Relaxed surfaces of ThSnPt (F-43m)

Miller indices refer to the conventional cell with roughly a = 6.8 Å. A slab's termination, or an adsorbate's site, needn't be the most stable one. Unless it was free, the lattice is the bulk crystal's, which may come from another functional.

A (100) slab (10 Pt, 10 Sn and 10 Th atoms), relaxed in r2SCAN:
30
Lattice="6.7968 0 0 0 6.7968 0 0 0 32.6119" pbc="T T F"
Pt 1.699 5.098 8.479
Sn 3.465 0.067 9.486
Th 6.731 0.066 9.549
Th 3.464 3.333 9.549
Sn 6.73 3.331 9.486
Pt 1.699 1.699 11.242
Pt 5.098 5.098 11.241
Sn 6.793 0.004 12.906
Th 0.004 3.402 12.911
Sn 3.402 3.394 12.906
Th 3.395 6.793 12.911
Pt 5.098 1.699 14.595
Pt 1.699 5.098 14.608
Th -0.001 0 16.306
Sn 3.399 0 16.306
Th 3.399 3.398 16.306
Sn 6.796 3.398 16.306
Pt 1.699 1.699 18.004
Pt 5.098 5.098 18.017
Th 3.395 0.004 19.701
Th 0.004 3.395 19.701
Sn 3.402 3.402 19.705
Sn 6.793 6.793 19.705
Pt 5.098 1.699 21.371
Pt 1.699 5.098 21.37
Th 3.464 3.464 23.063
Sn 6.73 3.465 23.126
Sn 3.465 6.73 23.126
Th 6.731 6.731 23.063
Pt 1.699 1.699 24.133

A (100) slab (5 Pt, 5 Sn and 5 Th atoms), relaxed in r2SCAN with the first 6 atoms held:
15
Lattice="4.806 0 0 0 4.806 0 0 0 30.9128" pbc="T T F"
Pt 2.403 0 12.908
Th 0 0 14.607
Sn 2.403 2.403 14.607
Pt 0 2.403 16.306
Sn 0 0 18.005
Th 2.403 2.403 18.005
Sn 2.403 2.403 7.789
Th 0 0 7.879
Pt 0 2.403 9.545
Sn 0 0 11.216
Th 2.403 2.403 11.214
Pt 2.403 0 19.661
Th 0 0 21.369
Sn 2.403 2.403 21.444
Pt 0 2.403 22.627

A (110) slab (6 Pt, 6 Sn and 6 Th atoms), relaxed in r2SCAN:
18
Lattice="4.806 0 0 0 6.7968 0 0 0 27.6351" pbc="T T F"
Sn 0 3.379 7.687
Th 0 6.753 7.842
Pt 2.403 1.596 8.075
Th 2.403 3.39 10.162
Pt 0 5.185 10.198
Sn 2.403 6.751 10.261
Th 0 0.048 12.639
Pt 2.403 1.737 12.611
Sn 0 3.448 12.592
Sn 2.403 0.05 15.043
Th 2.403 3.446 14.996
Pt 0 5.135 15.024
Pt 2.403 1.787 17.437
Sn 0 3.353 17.374
Th 0 6.789 17.473
Pt 0 4.994 19.56
Th 2.403 3.354 19.793
Sn 2.403 6.777 19.948

A (111) slab (4 Pt, 4 Sn and 4 Th atoms), relaxed in r2SCAN with the first 6 atoms held:
12
Lattice="4.806 0 0 -2.403 4.1622 0 0 0 29.3544" pbc="T T F"
Sn 2.403 1.387 11.734
Pt 0 0 12.715
Th 0 2.775 13.696
Sn 0 0 15.658
Pt 0 2.775 16.639
Th 2.403 1.387 17.62
Sn 0 2.775 8.067
Pt 2.403 1.387 8.862
Th 0 0 9.756
Sn 0 2.775 19.555
Pt 2.403 1.387 20.645
Th 0 0 21.454

A (310) slab (10 Pt, 10 Sn and 10 Th atoms), relaxed in r2SCAN:
30
Lattice="6.7968 0 0 0 10.7467 0 0 0 25.292" pbc="T T F"
Sn 6.708 7.442 7.81
Th 3.299 7.633 7.952
Pt 5.185 1.829 8.334
Sn 3.364 10.647 8.844
Th 0.095 10.541 8.895
Pt 1.752 5.522 9.127
Sn 0.112 3.258 9.825
Th 3.427 3.187 9.927
Pt 5.01 8.571 10.039
Pt 1.707 1.052 11.015
Th 0.004 6.431 11.024
Sn 3.431 6.449 11.102
Pt 5.049 4.283 12.076
Sn 6.772 9.651 12.138
Th 3.371 9.674 12.186
Th 6.77 2.147 13.106
Sn 3.373 2.17 13.154
Pt 1.65 7.539 13.216
Sn 0.033 5.373 14.19
Pt 5.106 0.022 14.277
Th 3.403 5.39 14.268
Pt 1.611 3.251 15.253
Th 0.029 8.634 15.365
Sn 3.511 8.563 15.467
Pt 5.15 6.299 16.165
Sn 6.763 1.175 16.448
Th 3.493 1.28 16.397
Pt 1.786 9.992 16.957
Th 6.698 4.188 17.34
Sn 3.31 4.379 17.482
